Relaxed surfaces of PdGa4Cr6 (I4/mmm)

Miller indices refer to the conventional cell with roughly a = 3.0 Å, c = 32.5 Å. A slab's termination, or an adsorbate's site, needn't be the most stable one. Unless it was free, the lattice is the bulk crystal's, which may come from another functional.

A (001) slab (6 Cr, 4 Ga and 1 Pd atoms, net moment 0.9 μB), relaxed in r2SCAN with the first 5 atoms held:
11
Lattice="3.0559 0 0 0 3.0559 0 0 0 28.8525" pbc="T T F"
Ga 1.528 1.528 11.46
Cr 0 0 12.969
Cr 1.528 1.528 14.341
Ga 0 0 15.85
Cr 1.528 1.528 17.356
Ga 0 0 7.184
Cr 1.528 1.528 8.525
Cr 0 0 9.96
Cr 0 0 18.68
Ga 1.528 1.528 20.28
Pd 0 0 21.536
